Relaxed point defects in ZnMgSe4 (P21/c)

Each is one defect in a periodic cell, named by the atoms that it adds and removes. Nearby atoms may have rearranged, and its site needn't be the most stable one. Unless it was free, the lattice is the bulk crystal's, which may come from another functional.

One interstitial H atom (HMg8Se32Zn8, charge +1), relaxed in r2SCAN:
49
Lattice="-6.3864 6.3863 6.3882 6.3864 6.3863 -6.3882 -6.3814 6.3863 -6.4055" pbc="T T T"
Se 0.666 12.076 -10.286
Zn 0.004 9.566 -9.581
Mg -3.171 12.774 -9.585
Se -2.453 10.236 -8.91
Se 0.658 10.302 -7.101
Se -3.905 13.426 -7.063
Se -5.698 16.637 -7.084
Mg -3.214 9.583 -6.396
Mg 3.156 9.583 -6.407
Zn 0.039 12.73 -6.362
Zn -6.343 19.074 -6.408
Zn -0.04 6.69 -6.278
Se -2.424 5.724 -5.732
Se 3.925 5.722 -5.7
Se -2.47 12.105 -5.717
Se -6.974 15.223 -5.677
Se -0.682 8.997 -5.649
Se 0.667 5.702 -3.92
Se -3.926 8.903 -3.865
Se 2.49 8.909 -3.858
Se 0.674 12.044 -3.863
Se -3.907 15.293 -3.86
Se -5.73 12.019 -3.844
Zn -6.58 9.591 -3.602
Zn 0.025 3.151 -3.153
Mg -3.181 6.371 -3.207
Mg -9.566 12.767 -3.193
Mg -3.186 12.753 -3.185
Zn 0.019 9.582 -3.131
Se -2.461 3.844 -2.529
Se -7.016 7.125 -2.528
Se -0.654 7.089 -2.519
Se -8.832 10.23 -2.537
Se -2.513 10.229 -2.491
Se -7.033 13.452 -2.475
H -5.569 9.215 -1.643
Se 0.665 3.913 -0.726
Se -3.876 7.029 -0.658
Se -10.281 13.418 -0.67
Se -3.941 13.401 -0.655
Se -5.655 10.207 -0.514
Zn 0.004 6.377 -0.006
Mg -9.556 9.563 0.01
Mg -3.064 9.525 0.072
Se -0.694 2.445 0.54
Se -2.447 5.707 0.688
Se -7.054 8.8 0.773
Se -3.891 8.903 2.551
Se -7.03 7.051 3.91

One interstitial H atom (HMg8Se32Zn8, charge -1), loosely relaxed in r2SCAN:
49
Lattice="-6.3864 6.3863 6.3882 6.3864 6.3863 -6.3882 -6.3814 6.3863 -6.4055" pbc="T T T"
Zn -0.009 12.763 -12.748
Se 0.642 12.02 -10.264
Zn -0.088 9.476 -9.444
Se -2.545 10.343 -8.941
Se -3.875 13.448 -7.091
Se -3.983 7.04 -7.018
Se 0.678 10.308 -7.044
Zn -0.109 6.511 -6.495
Mg -3.159 9.55 -6.443
Mg 3.203 9.569 -6.404
Se -2.379 12.126 -5.8
Se -2.507 5.712 -5.721
Se 3.91 5.734 -5.739
Se -7.033 15.241 -5.71
Se -0.647 8.968 -5.607
H -4.694 11.022 -5.019
Se -5.549 11.887 -4.132
Se 0.635 5.718 -3.961
Se -3.833 8.807 -3.876
Se 2.493 8.943 -3.868
Se -3.947 15.307 -3.882
Mg -3.189 12.778 -3.253
Mg -3.178 6.326 -3.185
Mg 3.16 6.432 -3.229
Zn -6.32 9.58 -3.222
Zn 0.006 9.644 -3.179
Mg -9.507 12.844 -3.144
Se -8.813 10.262 -2.556
Se -2.475 3.829 -2.546
Se -7.032 7.11 -2.544
Se -0.644 7.079 -2.501
Se -2.484 10.234 -2.541
Se -7.173 13.615 -2.359
Se 0.65 3.82 -0.829
Se -3.885 7.051 -0.677
Se -5.716 10.31 -0.715
Se 0.651 10.269 -0.698
Se -3.92 13.429 -0.715
Zn -6.346 6.42 -0.043
Zn -0.007 6.373 -0.034
Mg -9.576 9.582 -0.027
Mg -3.179 9.586 -0.015
Se -0.655 2.493 0.649
Se -2.468 5.723 0.687
Se -7.032 8.895 0.659
Se -5.677 5.724 2.5
Se -3.899 8.942 2.5
Zn -6.38 9.56 3.128
Se -7.054 7.075 3.864

One interstitial H atom (HMg8Se32Zn8, atomic moments summing to 0.7 μB), loosely relaxed in r2SCAN:
49
Lattice="-6.3864 6.3863 6.3882 6.3864 6.3863 -6.3882 -6.3814 6.3863 -6.4055" pbc="T T T"
Se 0.633 12.054 -10.304
Zn -0.029 9.555 -9.566
Se -2.498 10.23 -8.95
Se 0.638 10.353 -7.099
Se -3.938 13.412 -7.089
Se -5.696 16.636 -7.075
Mg -3.276 9.563 -6.456
Mg 3.155 9.593 -6.397
Mg -3.162 15.911 -6.37
Zn -6.383 19.096 -6.39
Zn -0.079 12.83 -6.334
Zn -0.002 6.777 -6.218
Se 3.869 5.719 -5.718
Se -0.717 9.042 -5.673
Se -2.559 12.035 -5.745
Se -7.028 15.237 -5.71
Se 0.638 5.687 -3.934
Se -3.871 8.88 -3.92
Se 2.464 8.908 -3.872
Se -5.745 12.097 -3.945
Se 0.652 12.056 -3.857
Se -3.975 15.289 -3.84
Zn -6.435 9.6 -3.376
Mg -3.202 6.367 -3.222
Mg 3.181 6.381 -3.196
Mg -3.21 12.751 -3.224
Zn 0.031 9.598 -3.144
Se -2.44 10.228 -2.579
Se -2.516 3.844 -2.525
Se -7.059 7.093 -2.547
Se -0.67 7.087 -2.536
Se -8.872 10.233 -2.543
Se -7.058 13.449 -2.499
Se -0.677 13.393 -2.424
Se -5.537 10.017 -1.009
Se 0.603 3.878 -0.761
Se -3.931 7.042 -0.686
Se -10.29 13.406 -0.689
Se -3.951 13.433 -0.68
H -6.286 11.226 -0.563
Zn -0.022 6.379 -0.031
Mg -3.107 9.569 -0.017
Se -0.69 2.48 0.649
Se -8.799 12.105 0.626
Se -2.486 5.726 0.66
Se -7.195 8.718 0.849
Se -3.937 8.912 2.487
Zn -6.467 9.456 3.149
Mg -3.209 6.385 3.185
